Relaxed crystal structures

Y7Ir16O45(BO3) (P31m), relaxed in r2SCAN:
{"group": "P31m", "cell": {"a": 10.274, "c": 9.738}, "sites": [["B", "1a", 0, 0, 0.15], ["Y", "1a", 0, 0, 0.5269], ["Y", "3c", 0.4876, 0, 0.0029], ["Y", "3c", 0.4895, 0, 0.4986], ["Ir", "2b", "1/3", "2/3", 0.25], ["Ir", "6d", 0.1748, 0.3199, 0.2515], ["Ir", "2b", "1/3", "2/3", 0.7516], ["Ir", "6d", 0.1703, 0.3369, 0.7521], ["O", "3c", 0.1347, 0, 0.1515], ["O", "3c", 0.6718, 0, 0.1249], ["O", "6d", 0.1791, 0.4876, 0.1448], ["O", "3c", 0.8286, 0, 0.3832], ["O", "3c", 0.3098, 0, 0.3504], ["O", "6d", 0.8276, 0.5023, 0.3537], ["O", "3c", 0.1884, 0, 0.6382], ["O", "3c", 0.6721, 0, 0.6425], ["O", "6d", 0.18, 0.5025, 0.6374], ["O", "3c", 0.8144, 0, 0.8528], ["O", "3c", 0.3175, 0, 0.8608], ["O", "6d", 0.8224, 0.4962, 0.8644]]}

LiY7Ir16O48 (P31m), relaxed in r2SCAN:
{"group": "P31m", "cell": {"a": 10.411, "c": 9.509}, "sites": [["Li", "1a", 0, 0, 0.0128], ["Y", "1a", 0, 0, 0.5015], ["Y", "3c", 0.4999, 0, 0.0008], ["Y", "3c", 0.5, 0, 0.5009], ["Ir", "2b", "1/3", "2/3", 0.2502], ["Ir", "6d", 0.1658, 0.3322, 0.2486], ["Ir", "2b", "1/3", "2/3", 0.751], ["Ir", "6d", 0.1663, 0.3319, 0.753], ["O", "3c", 0.1802, 0, 0.1418], ["O", "3c", 0.6801, 0, 0.1378], ["O", "6d", 0.1797, 0.5, 0.1388], ["O", "3c", 0.8215, 0, 0.3609], ["O", "3c", 0.3207, 0, 0.3607], ["O", "6d", 0.8214, 0.5005, 0.3604], ["O", "3c", 0.1804, 0, 0.6391], ["O", "3c", 0.6797, 0, 0.6399], ["O", "6d", 0.1786, 0.4996, 0.6409], ["O", "3c", 0.8173, 0, 0.8595], ["O", "3c", 0.3197, 0, 0.864], ["O", "6d", 0.8201, 0.4996, 0.8622]]}

Y7Ir16SbO48 (P-31m), relaxed in r2SCAN:
{"group": "P-31m", "cell": {"a": 10.391, "c": 9.46}, "sites": [["Y", "1a", 0, 0, 0], ["Y", "3f", 0.5, 0, 0], ["Y", "3g", 0.5, 0, 0.5], ["Ir", "4h", "1/3", "2/3", 0.2503], ["Ir", "12l", 0.1652, 0.3309, 0.2537], ["Sb", "1b", 0, 0, 0.5], ["O", "6k", 0.1733, 0, 0.3762], ["O", "6k", 0.1741, 0, 0.855], ["O", "6k", 0.3188, 0, 0.1387], ["O", "6k", 0.322, 0, 0.637], ["O", "12l", 0.1792, 0.4999, 0.3617], ["O", "12l", 0.1797, 0.4968, 0.8605]]}

Y7BeIr16O48 (P31m), relaxed in r2SCAN:
{"group": "P31m", "cell": {"a": 10.275, "c": 9.737}, "sites": [["Be", "1a", 0, 0, 0.129], ["Y", "1a", 0, 0, 0.5246], ["Y", "3c", 0.487, 0, 0.004], ["Y", "3c", 0.4886, 0, 0.4974], ["Ir", "2b", "1/3", "2/3", 0.2516], ["Ir", "6d", 0.1738, 0.3198, 0.2498], ["Ir", "2b", "1/3", "2/3", 0.7516], ["Ir", "6d", 0.1702, 0.3367, 0.752], ["O", "3c", 0.15, 0, 0.1471], ["O", "3c", 0.6726, 0, 0.1235], ["O", "6d", 0.1791, 0.4878, 0.1454], ["O", "3c", 0.8297, 0, 0.3797], ["O", "3c", 0.3097, 0, 0.3507], ["O", "6d", 0.8304, 0.502, 0.3533], ["O", "3c", 0.1877, 0, 0.6382], ["O", "3c", 0.6721, 0, 0.6429], ["O", "6d", 0.1807, 0.5025, 0.6374], ["O", "3c", 0.8152, 0, 0.8529], ["O", "3c", 0.3181, 0, 0.8597], ["O", "6d", 0.8225, 0.4961, 0.8643]]}

YIr2O6 (P-31m), relaxed in HSE06:
{"group": "P-31m", "cell": {"a": 5.174, "c": 4.8}, "sites": [["Y", "1a", 0, 0, 0], ["Ir", "2d", "1/3", "2/3", 0.5], ["O", "6k", 0.3588, 0, 0.2809]]}

Y7TiIr16O48 (P31m), relaxed in r2SCAN:
{"group": "P31m", "cell": {"a": 10.262, "c": 9.59}, "sites": [["Ti", "1a", 0, 0, 0.0155], ["Y", "1a", 0, 0, 0.4972], ["Y", "3c", 0.4917, 0, -0.0021], ["Y", "3c", 0.4891, 0, 0.5039], ["Ir", "2b", "1/3", "2/3", 0.25], ["Ir", "6d", 0.1668, 0.3308, 0.2457], ["Ir", "2b", "1/3", "2/3", 0.7569], ["Ir", "6d", 0.1712, 0.318, 0.7573], ["O", "3c", 0.1634, 0, 0.1283], ["O", "3c", 0.6734, 0, 0.1357], ["O", "6d", 0.1799, 0.4997, 0.1376], ["O", "3c", 0.8241, 0, 0.3558], ["O", "3c", 0.3155, 0, 0.361], ["O", "6d", 0.8216, 0.5023, 0.3617], ["O", "3c", 0.1621, 0, 0.6485], ["O", "3c", 0.674, 0, 0.6277], ["O", "6d", 0.1793, 0.4866, 0.6503], ["O", "3c", 0.8417, 0, 0.8889], ["O", "3c", 0.3106, 0, 0.8585], ["O", "6d", 0.8281, 0.5016, 0.8615]]}

LiY7Ir16O48 (Cm), relaxed in r2SCAN:
{"group": "Cm", "cell": {"a": 10.512, "b": 17.301, "c": 9.748, "beta": 90.47}, "sites": [["Li", "2a", 0, 0, 0], ["Y", "2a", 0.0006, 0, 0.5207], ["Y", "2a", 0.5011, 0, 0.5207], ["Y", "2a", 0.5008, 0, 0.9975], ["Y", "4b", 0.2512, 0.2497, 0.0207], ["Y", "4b", 0.2535, 0.2497, 0.4968], ["Ir", "4b", 0.0013, 0.1619, 0.2565], ["Ir", "4b", 0.0011, 0.1758, 0.7608], ["Ir", "4b", 0.0024, 0.3242, 0.7585], ["Ir", "4b", 0.0032, 0.3382, 0.2571], ["Ir", "4b", 0.2504, 0.0735, 0.2577], ["Ir", "4b", 0.2508, 0.0872, 0.7605], ["Ir", "4b", 0.2538, 0.4126, 0.7616], ["Ir", "4b", 0.2541, 0.4271, 0.2562], ["O", "2a", 0.1758, 0, 0.3907], ["O", "2a", 0.1844, 0, 0.8618], ["O", "2a", 0.3204, 0, 0.6545], ["O", "2a", 0.329, 0, 0.1272], ["O", "2a", 0.673, 0, 0.3859], ["O", "2a", 0.6857, 0, 0.866], ["O", "2a", 0.821, 0, 0.6558], ["O", "2a", 0.8335, 0, 0.1318], ["O", "4b", 0.0695, 0.2509, 0.1518], ["O", "4b", 0.0809, 0.2501, 0.6301], ["O", "4b", 0.0873, 0.0944, 0.6542], ["O", "4b", 0.0881, 0.084, 0.1544], ["O", "4b", 0.0879, 0.4068, 0.6548], ["O", "4b", 0.0918, 0.4158, 0.147], ["O", "4b", 0.1641, 0.1654, 0.868], ["O", "4b", 0.1637, 0.3344, 0.8685], ["O", "4b", 0.1659, 0.1564, 0.3618], ["O", "4b", 0.1691, 0.3437, 0.3595], ["O", "4b", 0.3359, 0.1561, 0.1548], ["O", "4b", 0.3395, 0.3341, 0.6517], ["O", "4b", 0.3388, 0.3446, 0.1517], ["O", "4b", 0.34, 0.1649, 0.6491], ["O", "4b", 0.4126, 0.415, 0.3711], ["O", "4b", 0.4155, 0.0844, 0.3652], ["O", "4b", 0.4167, 0.094, 0.8637], ["O", "4b", 0.417, 0.4053, 0.8614], ["O", "4b", 0.4231, 0.2493, 0.8882], ["O", "4b", 0.4332, 0.2506, 0.3616]]}

YIr2O6 (C2/m), relaxed in r2SCAN:
{"group": "I2/m", "cell": {"a": 5.265, "b": 8.652, "c": 9.779, "beta": 90.43}, "sites": [["Y", "4i", 0.498, 0, 0.262], ["Ir", "4g", 0, 0.1472, 0], ["Ir", "4h", 0.5, 0.3241, 0], ["O", "4i", 0.8426, 0, 0.1301], ["O", "4i", 0.1364, 0, 0.3953], ["O", "8j", 0.8301, 0.3122, 0.1039], ["O", "8j", 0.324, 0.1691, 0.1092]]}

Y7CuIr16O48 (P31m), relaxed in r2SCAN:
{"group": "P31m", "cell": {"a": 10.394, "c": 9.453}, "sites": [["Cu", "1a", 0, 0, 0.0126], ["Y", "1a", 0, 0, 0.504], ["Y", "3c", 0.4999, 0, 0.002], ["Y", "3c", 0.4998, 0, 0.5014], ["Ir", "2b", "1/3", "2/3", 0.25], ["Ir", "6d", 0.165, 0.3301, 0.2467], ["Ir", "2b", "1/3", "2/3", 0.7525], ["Ir", "6d", 0.1653, 0.3307, 0.7557], ["O", "3c", 0.177, 0, 0.1339], ["O", "3c", 0.681, 0, 0.1352], ["O", "6d", 0.1804, 0.4999, 0.1377], ["O", "3c", 0.8216, 0, 0.3612], ["O", "3c", 0.3205, 0, 0.3591], ["O", "6d", 0.8208, 0.502, 0.3601], ["O", "3c", 0.1793, 0, 0.6392], ["O", "3c", 0.6797, 0, 0.6428], ["O", "6d", 0.1789, 0.4977, 0.6416], ["O", "3c", 0.8246, 0, 0.8647], ["O", "3c", 0.3199, 0, 0.8666], ["O", "6d", 0.8205, 0.5001, 0.864]]}
